Relaxed structures from a DFT study of Al(CH3CH(CH2)CH3)2(iPr-amd) adsorbed on Al/Ni-terminated NiAl(110)

They can include metastable forms and reference structures, such as a clean host or a free molecule. Learned potentials proposed many of the starting structures, and made any amorphous part.

A slab (Al57C16H35N2Ni56), relaxed in rev-vdW-DF2 with the first 56 atoms held:
166
Lattice="14.112 0 0 -4.704 11.6418 0 0 0 30" pbc="T T F"
Ni 0 0 6
Ni 7.056 0 6
Al 4.704 0.832 6
Al 11.76 0.832 6
Ni 2.352 1.663 6
Ni 9.408 1.663 6
Al 0 2.495 6
Al 7.056 2.495 6
Ni 4.704 3.326 6
Ni 11.76 3.326 6
Al 2.352 4.158 6
Al 9.408 4.158 6
Ni 0 4.989 6
Ni 7.056 4.989 6
Al -2.352 5.821 6
Al 4.704 5.821 6
Ni 2.352 6.652 6
Ni 9.408 6.652 6
Al 0 7.484 6
Al 7.056 7.484 6
Ni -2.352 8.316 6
Ni 4.704 8.316 6
Al 2.352 9.147 6
Al 9.408 9.147 6
Ni 0 9.979 6
Ni 7.056 9.979 6
Al -2.352 10.81 6
Al 4.704 10.81 6
Ni 3.528 0 8.037
Ni 10.584 0 8.037
Al 1.176 0.832 8.037
Al 8.232 0.832 8.037
Ni 5.88 1.663 8.037
Ni 12.936 1.663 8.037
Al 3.528 2.495 8.037
Al 10.584 2.495 8.037
Ni 1.176 3.326 8.037
Ni 8.232 3.326 8.037
Al -1.176 4.158 8.037
Al 5.88 4.158 8.037
Ni 3.528 4.989 8.037
Ni 10.584 4.989 8.037
Al 1.176 5.821 8.037
Al 8.232 5.821 8.037
Ni -1.176 6.652 8.037
Ni 5.88 6.652 8.037
Al 3.528 7.484 8.037
Al 10.584 7.484 8.037
Ni 1.176 8.316 8.037
Ni 8.232 8.316 8.037
Al -1.176 9.147 8.037
Al 5.88 9.147 8.037
Ni -3.528 9.979 8.037
Ni 3.528 9.979 8.037
Al 1.176 10.81 8.037
Al 8.232 10.81 8.037
Ni 7.056 0.003 10.043
Ni 2.349 1.659 10.042
Ni 9.408 1.666 10.043
Ni 4.707 3.326 10.033
Ni 11.756 3.326 10.04
Ni 0.001 4.988 10.049
Ni 7.057 4.991 10.044
Ni 9.406 6.653 10.046
Ni -2.355 8.313 10.041
Ni 4.705 8.319 10.034
Ni 0.001 9.98 10.04
Ni 7.059 9.982 10.04
Ni 9.405 11.639 10.042
Al 4.704 0.833 10.075
Al 11.758 0.832 10.072
Al -0.003 2.492 10.073
Al 7.057 2.496 10.075
Al 2.35 4.154 10.082
Al 9.406 4.159 10.075
Al 4.708 5.825 10.068
Al 11.758 5.82 10.073
Ni 2.352 6.65 10.05
Al -0.002 7.484 10.072
Al 7.058 7.485 10.074
Al 9.408 9.146 10.076
Al 2.354 9.15 10.068
Al -2.353 10.808 10.075
Al 4.705 10.814 10.072
Ni 3.526 0.001 12
Ni 10.584 0.002 11.999
Ni 5.881 1.667 11.999
Ni 12.93 1.658 11.996
Ni 1.16 3.317 12.009
Ni 8.232 3.329 12.001
Ni 3.537 5.005 11.987
Ni 10.576 4.991 12
Ni -1.174 6.649 11.997
Ni 5.88 6.654 12
Ni 1.179 8.324 11.988
Ni 8.232 8.316 12.003
Ni -3.53 9.974 12.001
Ni 3.525 9.986 11.996
Al 1.173 0.822 12.193
Al 8.232 0.836 12.198
Al 3.532 2.499 12.182
Al 10.582 2.496 12.204
Al -1.194 4.157 12.183
Al 5.879 4.159 12.194
Al 1.176 5.833 12.216
Al 8.229 5.823 12.204
Al 3.536 7.502 12.187
Al 10.586 7.483 12.203
Al -1.177 9.146 12.188
Al 5.882 9.149 12.171
Al 1.175 10.816 12.193
Al 8.23 10.809 12.203
H 1.09 3.579 14.226
H 2.575 5.5 14.429
H 0.907 6.059 14.759
H 0.154 8.424 15.042
H 4.214 10.146 15.045
H 2.03 10.052 15.12
H 5.133 4.77 15.205
C 1.731 5.422 15.154
H 5.665 9.123 15.236
H 3.292 3.132 15.269
C 1.277 3.971 15.269
H 6.129 7.036 15.271
H -0.834 4.453 15.53
C 4.737 9.454 15.721
H -0.387 9.979 15.729
H 2.038 2.011 15.856
C 2.359 3.065 15.855
C 0.266 9.109 15.898
H -0.401 2.795 16.02
C -0.052 3.84 16.01
H 6.752 4.729 15.953
C 5.722 5.096 16.077
C 3.868 8.291 16.084
C 1.721 9.543 16.059
C 5.697 6.617 16.204
N 2.536 8.351 16.239
N 4.31 7.047 16.322
H 5.015 10.011 16.63
Al 2.486 6.464 16.697
H -0.082 8.591 16.807
H 2.597 3.346 16.895
H 5.295 4.626 16.979
H 1.251 11.431 17.032
H 0.041 4.179 17.055
C 1.867 10.537 17.217
H 7.592 6.752 17.267
H 2.908 10.865 17.347
C 6.549 7.082 17.39
H 6.548 8.177 17.486
H 1.535 10.074 18.16
H 6.158 6.658 18.328
H 1.849 4.865 18.582
C 2.062 5.95 18.566
H 1.101 6.427 18.85
H 3.657 8.24 18.868
H 4.075 5.823 19.344
C 3.108 6.268 19.652
C 3.321 7.776 19.807
H 2.377 8.266 20.102
H 4.069 7.998 20.583
H 2.604 4.557 20.915
C 2.727 5.647 21
H 1.77 6.064 21.356
H 3.489 5.846 21.77

A slab (Al57C16H35N2Ni56), relaxed in rev-vdW-DF2 with the first 56 atoms held:
166
Lattice="14.112 0 0 -4.704 11.6418 0 0 0 30" pbc="T T F"
Ni 0 0 6
Ni 7.056 0 6
Al 4.704 0.832 6
Al 11.76 0.832 6
Ni 2.352 1.663 6
Ni 9.408 1.663 6
Al 0 2.495 6
Al 7.056 2.495 6
Ni 4.704 3.326 6
Ni 11.76 3.326 6
Al 2.352 4.158 6
Al 9.408 4.158 6
Ni 0 4.989 6
Ni 7.056 4.989 6
Al -2.352 5.821 6
Al 4.704 5.821 6
Ni 2.352 6.652 6
Ni 9.408 6.652 6
Al 0 7.484 6
Al 7.056 7.484 6
Ni -2.352 8.316 6
Ni 4.704 8.316 6
Al 2.352 9.147 6
Al 9.408 9.147 6
Ni 0 9.979 6
Ni 7.056 9.979 6
Al -2.352 10.81 6
Al 4.704 10.81 6
Ni 3.528 0 8.037
Ni 10.584 0 8.037
Al 1.176 0.832 8.037
Al 8.232 0.832 8.037
Ni 5.88 1.663 8.037
Ni 12.936 1.663 8.037
Al 3.528 2.495 8.037
Al 10.584 2.495 8.037
Ni 1.176 3.326 8.037
Ni 8.232 3.326 8.037
Al -1.176 4.158 8.037
Al 5.88 4.158 8.037
Ni 3.528 4.989 8.037
Ni 10.584 4.989 8.037
Al 1.176 5.821 8.037
Al 8.232 5.821 8.037
Ni -1.176 6.652 8.037
Ni 5.88 6.652 8.037
Al 3.528 7.484 8.037
Al 10.584 7.484 8.037
Ni 1.176 8.316 8.037
Ni 8.232 8.316 8.037
Al -1.176 9.147 8.037
Al 5.88 9.147 8.037
Ni -3.528 9.979 8.037
Ni 3.528 9.979 8.037
Al 1.176 10.81 8.037
Al 8.232 10.81 8.037
Ni 7.059 0.001 10.042
Ni 2.349 1.66 10.044
Ni 9.409 1.664 10.042
Ni 4.708 3.325 10.034
Ni 11.757 3.324 10.039
Ni 7.058 4.99 10.044
Ni 2.35 6.65 10.05
Ni 9.407 6.652 10.044
Ni -2.356 8.314 10.038
Ni 4.708 8.318 10.037
Ni 0 9.981 10.035
Ni 7.058 9.979 10.044
Ni 9.406 11.639 10.043
Al 4.704 0.833 10.075
Al 11.759 0.83 10.074
Al -0.002 2.492 10.074
Al 7.057 2.495 10.075
Al 2.35 4.153 10.08
Al 9.408 4.158 10.075
Ni 0.004 4.989 10.054
Al 4.709 5.824 10.066
Al 11.758 5.819 10.071
Al -0.001 7.484 10.073
Al 7.058 7.484 10.075
Al 2.355 9.149 10.067
Al 9.407 9.146 10.076
Al -2.353 10.809 10.075
Al 4.707 10.812 10.073
Ni 3.525 0.001 12.002
Ni 5.882 1.663 12
Ni 12.933 1.657 11.997
Ni 1.169 3.317 12.009
Ni 8.233 3.328 12.001
Ni 3.54 5 11.981
Ni 10.58 4.991 11.999
Ni -1.174 6.646 11.994
Ni 5.88 6.65 11.997
Ni 1.181 8.323 11.987
Ni 8.232 8.314 12.003
Ni -3.528 9.973 12
Ni 3.529 9.984 11.995
Ni 5.879 11.64 12.002
Al 1.174 0.821 12.195
Al 8.234 0.837 12.189
Al 3.535 2.498 12.187
Al 10.584 2.494 12.202
Al -1.192 4.153 12.181
Al 5.88 4.155 12.195
Al 1.18 5.83 12.235
Al 8.231 5.822 12.202
Al 3.534 7.496 12.185
Al 10.585 7.482 12.2
Al -1.174 9.145 12.181
Al 5.882 9.146 12.195
Al 1.172 10.811 12.18
Al 8.232 10.807 12.204
H 1.164 3.589 14.251
H 2.182 5.824 14.45
H 0.414 5.956 14.737
H 3.937 10.224 15.041
H 4.863 5.967 15.118
H -1.032 7.93 15.102
H 0.279 10.047 15.134
H 3.438 3.725 15.233
C 1.359 5.545 15.152
H 2.287 10.872 15.22
C 1.279 4.027 15.284
H 5.125 8.428 15.297
H -0.878 3.981 15.603
C 3.069 10.282 15.713
C 2.569 3.428 15.844
H -1.993 9.268 15.784
H 2.524 2.326 15.854
H 6.394 6.379 15.926
C -1.111 8.631 15.948
C 5.299 6.418 16.023
H -0.04 2.486 16.087
C 0.042 3.584 16.064
C 2.576 8.916 16.075
C 0.154 9.477 16.079
C 4.821 7.857 16.2
N 3.367 7.853 16.292
N 1.29 8.582 16.25
H 3.38 10.821 16.622
Al 1.802 6.762 16.692
H 2.753 3.768 16.877
H 5.008 5.808 16.895
H -1.276 8.045 16.867
H 0.077 3.946 17.105
H -0.833 11.153 17.054
C 0.02 10.479 17.231
H 6.574 8.508 17.313
H 0.923 11.096 17.341
C 5.479 8.506 17.423
H 5.149 9.546 17.559
H -0.146 9.947 18.18
H 5.221 7.945 18.334
H 1.689 5.04 18.574
C 1.556 6.138 18.558
H 0.49 6.292 18.829
H 2.399 8.802 18.861
H 3.498 6.619 19.371
C 2.437 6.76 19.657
C 2.191 8.264 19.798
H 1.138 8.455 20.066
H 2.82 8.703 20.587
H 2.436 4.985 20.933
C 2.229 6.063 21.006
H 1.184 6.181 21.339
H 2.881 6.484 21.788

A slab (Al57C16H35N2Ni56), relaxed in rev-vdW-DF2 with the first 56 atoms held:
166
Lattice="14.112 0 0 -4.704 11.6418 0 0 0 30" pbc="T T F"
Ni 0 0 6
Ni 7.056 0 6
Al 4.704 0.832 6
Al 11.76 0.832 6
Ni 2.352 1.663 6
Ni 9.408 1.663 6
Al 0 2.495 6
Al 7.056 2.495 6
Ni 4.704 3.326 6
Ni 11.76 3.326 6
Al 2.352 4.158 6
Al 9.408 4.158 6
Ni 0 4.989 6
Ni 7.056 4.989 6
Al -2.352 5.821 6
Al 4.704 5.821 6
Ni 2.352 6.652 6
Ni 9.408 6.652 6
Al 0 7.484 6
Al 7.056 7.484 6
Ni -2.352 8.316 6
Ni 4.704 8.316 6
Al 2.352 9.147 6
Al 9.408 9.147 6
Ni 0 9.979 6
Ni 7.056 9.979 6
Al -2.352 10.81 6
Al 4.704 10.81 6
Ni 3.528 0 8.037
Ni 10.584 0 8.037
Al 1.176 0.832 8.037
Al 8.232 0.832 8.037
Ni 5.88 1.663 8.037
Ni 12.936 1.663 8.037
Al 3.528 2.495 8.037
Al 10.584 2.495 8.037
Ni 1.176 3.326 8.037
Ni 8.232 3.326 8.037
Al -1.176 4.158 8.037
Al 5.88 4.158 8.037
Ni 3.528 4.989 8.037
Ni 10.584 4.989 8.037
Al 1.176 5.821 8.037
Al 8.232 5.821 8.037
Ni -1.176 6.652 8.037
Ni 5.88 6.652 8.037
Al 3.528 7.484 8.037
Al 10.584 7.484 8.037
Ni 1.176 8.316 8.037
Ni 8.232 8.316 8.037
Al -1.176 9.147 8.037
Al 5.88 9.147 8.037
Ni -3.528 9.979 8.037
Ni 3.528 9.979 8.037
Al 1.176 10.81 8.037
Al 8.232 10.81 8.037
Ni 0.001 0 10.046
Ni 7.059 0 10.04
Ni 2.351 1.661 10.045
Ni 9.409 1.663 10.045
Ni 4.704 3.321 10.032
Ni 11.759 3.324 10.04
Ni -0.001 4.989 10.035
Ni 7.06 4.989 10.043
Ni 2.356 6.65 10.049
Ni 9.411 6.654 10.039
Ni -2.353 8.316 10.043
Ni -0.002 9.977 10.04
Ni 7.059 9.982 10.038
Al 4.704 0.829 10.075
Al 11.761 0.833 10.075
Al 0 2.493 10.075
Al 7.057 2.494 10.075
Al 2.348 4.153 10.067
Al 9.409 4.157 10.075
Al -2.353 5.821 10.072
Al 4.71 5.82 10.081
Al -0.002 7.482 10.067
Al 7.059 7.485 10.072
Ni 4.704 8.312 10.051
Al 2.352 9.147 10.072
Al 9.411 9.149 10.073
Al -2.353 10.81 10.076
Al 4.706 10.811 10.072
Ni 10.585 0.007 11.999
Ni 5.88 1.658 11.999
Ni 12.938 1.662 12.003
Ni 1.178 3.324 12
Ni 8.232 3.326 12
Ni 3.514 4.981 11.984
Ni 10.589 4.989 11.998
Ni -1.177 6.657 11.995
Ni 5.897 6.659 12.009
Ni 1.169 8.312 11.988
Ni 8.238 8.319 11.994
Ni -3.528 9.98 12.002
Ni 3.531 9.973 11.996
Ni -1.176 11.64 12.002
Al 1.177 0.831 12.203
Al 8.231 0.828 12.2
Al 3.531 2.492 12.194
Al 10.585 2.498 12.201
Al -1.174 4.155 12.176
Al 5.876 4.15 12.183
Al 1.163 5.817 12.188
Al 8.246 5.819 12.191
Al 3.519 7.484 12.222
Al 10.583 7.485 12.197
Al -1.178 9.149 12.197
Al 5.888 9.163 12.177
Al 1.178 10.807 12.188
Al 8.232 10.811 12.203
H 5.709 6.781 14.18
H 3.363 6.215 14.439
H 3.521 7.977 14.74
H -1.516 6.593 15.031
C 3.783 6.972 15.142
H -0.544 8.568 15.105
H 1.697 9.648 15.111
H 3.028 3.61 15.174
H -1.163 4.857 15.234
C 5.296 6.809 15.234
H 0.557 3.597 15.284
H 5.248 4.628 15.33
H 5.7 8.946 15.417
C -1.097 5.841 15.715
H 6.795 5.345 15.848
H 0.457 10.754 15.761
H 2.439 2.116 15.949
C 5.701 5.479 15.867
H 7.07 7.903 15.874
C 5.973 7.998 15.912
C 0.993 9.81 15.943
C 2.513 3.209 16.06
C 0.313 6.176 16.088
C 0.016 8.643 16.063
C 1.127 3.833 16.207
N 1.281 5.277 16.32
N 0.783 7.422 16.256
H -1.726 5.814 16.62
Al 2.538 6.72 16.699
H 3.129 3.422 16.949
H 5.373 5.425 16.919
H 1.575 9.919 16.874
H 5.673 8.075 16.969
H -1.568 9.808 16.995
C -0.993 8.89 17.191
H 0.272 2.148 17.287
H -1.707 8.061 17.291
C 0.384 3.237 17.407
H -0.62 3.671 17.518
H -0.468 9.005 18.152
H 0.944 3.43 18.335
H 4.033 7.689 18.517
C 3.188 6.975 18.553
H 3.639 6.027 18.912
H 0.503 6.234 18.89
H 1.706 8.395 19.229
C 2.172 7.462 19.603
C 1.053 6.44 19.82
H 1.473 5.484 20.177
H 0.33 6.789 20.573
H 3.639 8.552 20.802
C 2.853 7.793 20.936
H 3.326 6.892 21.358
H 2.132 8.175 21.677

A slab (Al57C16H35N2Ni56), relaxed in rev-vdW-DF2 with the first 56 atoms held:
166
Lattice="14.112 0 0 -4.704 11.6418 0 0 0 30" pbc="T T F"
Ni 0 0 6
Ni 7.056 0 6
Al 4.704 0.832 6
Al 11.76 0.832 6
Ni 2.352 1.663 6
Ni 9.408 1.663 6
Al 0 2.495 6
Al 7.056 2.495 6
Ni 4.704 3.326 6
Ni 11.76 3.326 6
Al 2.352 4.158 6
Al 9.408 4.158 6
Ni 0 4.989 6
Ni 7.056 4.989 6
Al -2.352 5.821 6
Al 4.704 5.821 6
Ni 2.352 6.652 6
Ni 9.408 6.652 6
Al 0 7.484 6
Al 7.056 7.484 6
Ni -2.352 8.316 6
Ni 4.704 8.316 6
Al 2.352 9.147 6
Al 9.408 9.147 6
Ni 0 9.979 6
Ni 7.056 9.979 6
Al -2.352 10.81 6
Al 4.704 10.81 6
Ni 3.528 0 8.037
Ni 10.584 0 8.037
Al 1.176 0.832 8.037
Al 8.232 0.832 8.037
Ni 5.88 1.663 8.037
Ni 12.936 1.663 8.037
Al 3.528 2.495 8.037
Al 10.584 2.495 8.037
Ni 1.176 3.326 8.037
Ni 8.232 3.326 8.037
Al -1.176 4.158 8.037
Al 5.88 4.158 8.037
Ni 3.528 4.989 8.037
Ni 10.584 4.989 8.037
Al 1.176 5.821 8.037
Al 8.232 5.821 8.037
Ni -1.176 6.652 8.037
Ni 5.88 6.652 8.037
Al 3.528 7.484 8.037
Al 10.584 7.484 8.037
Ni 1.176 8.316 8.037
Ni 8.232 8.316 8.037
Al -1.176 9.147 8.037
Al 5.88 9.147 8.037
Ni -3.528 9.979 8.037
Ni 3.528 9.979 8.037
Al 1.176 10.81 8.037
Al 8.232 10.81 8.037
Ni 7.057 0 10.035
Ni 9.41 1.665 10.041
Ni 11.759 3.326 10.039
Ni -0.004 4.989 10.043
Ni 7.059 4.992 10.037
Ni 2.351 6.658 10.033
Ni 9.408 6.653 10.044
Ni -2.353 8.315 10.044
Ni 4.704 8.317 10.045
Ni -0.002 9.978 10.04
Ni 7.055 9.979 10.045
Ni 9.406 11.639 10.039
Al 4.704 0.831 10.073
Al 11.759 0.83 10.073
Ni 2.353 1.667 10.051
Al -0.002 2.494 10.073
Al 7.058 2.497 10.067
Ni 4.7 3.327 10.05
Al 2.347 4.159 10.081
Al 9.409 4.16 10.072
Al 4.707 5.825 10.066
Al 11.758 5.821 10.076
Al -0.001 7.484 10.076
Al 7.057 7.485 10.075
Al 2.352 9.149 10.076
Al 9.407 9.146 10.075
Al -2.354 10.809 10.072
Al 4.705 10.81 10.075
Ni 3.525 0.004 11.995
Ni 5.888 1.665 11.989
Ni 12.933 1.66 11.995
Ni 1.162 3.322 12.008
Ni 8.238 3.325 11.995
Ni 3.543 4.996 11.984
Ni 10.578 4.988 12.002
Ni -1.175 6.652 12.001
Ni 5.876 6.652 11.997
Ni 1.175 8.32 12
Ni 8.23 8.315 12.002
Ni -3.528 9.972 11.999
Ni 3.528 9.978 12.003
Ni 5.881 11.64 12.001
Al 1.169 0.817 12.179
Al 8.232 0.828 12.177
Al 3.537 2.497 12.227
Al 10.589 2.493 12.191
Al -1.187 4.16 12.194
Al 5.896 4.158 12.184
Al 1.182 5.827 12.187
Al 8.23 5.822 12.197
Al 3.524 7.485 12.198
Al 10.583 7.481 12.202
Al -1.176 9.149 12.198
Al 5.88 9.147 12.201
Al 1.176 10.814 12.188
Al 8.232 10.809 12.203
H 1.4 3.225 14.241
H 3.771 3.805 14.529
H 3.594 2.021 14.582
H 8.672 3.244 15.031
H 5.204 5.93 15.045
C 3.352 2.965 15.127
H 6.935 0.022 15.224
H 8.536 1.476 15.237
H 7.546 5.109 15.209
H -0.241 11.404 15.156
C 1.846 3.135 15.275
H 1.426 0.995 15.352
H 1.948 5.302 15.484
C 8.346 2.446 15.714
H 6.243 7.144 15.826
C 1.183 1.915 15.911
H 0.086 2.019 15.924
C 5.81 6.139 15.94
H 0.523 9.977 15.902
C 1.489 4.437 15.992
H 0.399 4.595 16.012
C 0.337 11.054 16.026
C 6.902 2.605 16.072
C 6.908 5.093 16.118
C 6.355 0.18 16.158
N 6.281 3.784 16.236
N 6.048 1.596 16.297
H 8.965 2.502 16.624
Al 4.626 2.865 16.681
H 5.146 6.147 16.82
H 1.524 1.772 16.949
H -0.279 11.193 16.931
H 1.85 4.428 17.034
H 8.262 6.414 17.192
H 2.703 10.222 17.193
C 7.788 5.431 17.327
C 2.48 11.29 17.333
H 8.138 0.186 17.432
H 8.585 4.688 17.473
H 7.178 5.46 18.243
H 1.923 11.409 18.276
C 3.965 2.966 18.549
H 2.913 2.625 18.56
H 3.916 4.034 18.846
H 6.741 2.685 18.855
H 4.834 1.136 19.305
C 4.75 2.193 19.627
C 6.17 2.74 19.793
H 6.137 3.798 20.103
H 6.727 2.184 20.563
H 3.006 1.783 20.879
C 4.018 2.206 20.973
H 3.915 3.239 21.343
H 4.56 1.626 21.738
